Relaxed surfaces of La4SnTe3 (I4/mmm)

Miller indices refer to the conventional cell with roughly a = 6.5 Å, c = 13.0 Å. A slab's termination, or an adsorbate's site, needn't be the most stable one. Unless it was free, the lattice is the bulk crystal's, which may come from another functional.

A (110) slab (8 La, 2 Sn and 6 Te atoms), relaxed in r2SCAN+rVV10 with the first 8 atoms held:
16
Lattice="7.9561 0 0 -2.6612 7.4979 0 0 0 22.5242" pbc="T T F"
Te 0 0 10.115
La 5.257 1.906 10.115
Sn 2.647 3.749 10.115
La 0.038 5.592 10.115
Te 3.978 0 12.409
La 1.324 1.874 12.409
Te -1.331 3.749 12.409
La 3.971 5.623 12.409
Te 3.978 0 7.734
Te -1.331 3.749 7.734
La 1.337 1.894 8.052
La 3.958 5.604 8.052
La 5.316 1.864 14.502
La -0.021 5.634 14.502
Sn 0 0 14.697
Te 2.647 3.749 14.752

A (110) slab (8 La, 2 Sn and 6 Te atoms), relaxed in r2SCAN+rVV10 with the first 8 atoms held:
16
Lattice="7.9561 0 0 -2.6612 7.4979 0 0 0 22.5242" pbc="T T F"
Te 3.978 0 6.484
Te -1.331 3.749 6.484
La 1.337 1.894 6.802
La 3.958 5.604 6.802
Te 0 0 8.865
La 5.257 1.906 8.865
Sn 2.647 3.749 8.865
La 0.038 5.592 8.865
Te 3.978 0 11.121
Te -1.331 3.749 11.121
La 1.346 1.906 11.269
La 3.949 5.592 11.269
La 5.323 1.86 13.238
La -0.028 5.638 13.238
Sn 0 0 13.49
Te 2.647 3.749 13.598

A (110) slab (8 La, 2 Sn and 6 Te atoms), relaxed in r2SCAN+rVV10 with the first 8 atoms held:
16
Lattice="7.9561 0 0 -2.6612 7.4979 0 0 0 22.5242" pbc="T T F"
Te 2.647 3.749 6.523
Sn 0 0 6.578
La 5.316 1.864 6.772
La -0.021 5.634 6.772
Te 3.978 0 8.865
La 1.324 1.874 8.865
Te -1.331 3.749 8.865
La 3.971 5.623 8.865
Te 0 0 11.17
La 5.285 1.886 11.219
Sn 2.647 3.749 11.164
La 0.01 5.612 11.219
La 1.339 1.897 13.235
La 3.955 5.601 13.235
Te 3.978 0 13.581
Te -1.331 3.749 13.581

A (110) slab with H added as an adsorbate (1 H, 8 La, 2 Sn and 6 Te atoms), relaxed in r2SCAN+rVV10 with the first 8 atoms held:
17
Lattice="7.9561 0 0 -2.6612 7.4979 0 0 0 22.5242" pbc="T T F"
Te 2.647 3.749 6.523
Sn 0 0 6.578
La 5.316 1.864 6.772
La -0.021 5.634 6.772
Te 3.978 0 8.865
La 1.324 1.874 8.865
Te -1.331 3.749 8.865
La 3.971 5.623 8.865
Sn 2.649 3.748 11.081
La 5.298 1.876 11.204
La -0.001 5.619 11.204
Te -2.66 7.496 11.331
La 1.485 2.096 13.406
La 3.815 5.397 13.407
Te -1.328 3.747 13.54
Te 1.32 7.495 13.54
H 2.657 3.74 14.491

A (110) slab with H added as an adsorbate (1 H, 8 La, 2 Sn and 6 Te atoms), relaxed in r2SCAN+rVV10 with the first 8 atoms held:
17
Lattice="7.9561 0 0 -2.6612 7.4979 0 0 0 22.5242" pbc="T T F"
Te 3.978 0 6.484
Te -1.331 3.749 6.484
La 1.337 1.894 6.802
La 3.958 5.604 6.802
Te 0 0 8.865
La 5.257 1.906 8.865
Sn 2.647 3.749 8.865
La 0.038 5.592 8.865
Te -1.332 3.75 11.087
Te 3.977 0.001 11.254
La 1.378 1.885 11.266
La 3.915 5.614 11.266
La 5.464 2.026 13.419
La -0.169 5.472 13.419
Sn -2.662 7.497 13.43
Te 2.646 3.749 13.573
H 6.622 3.747 14.308
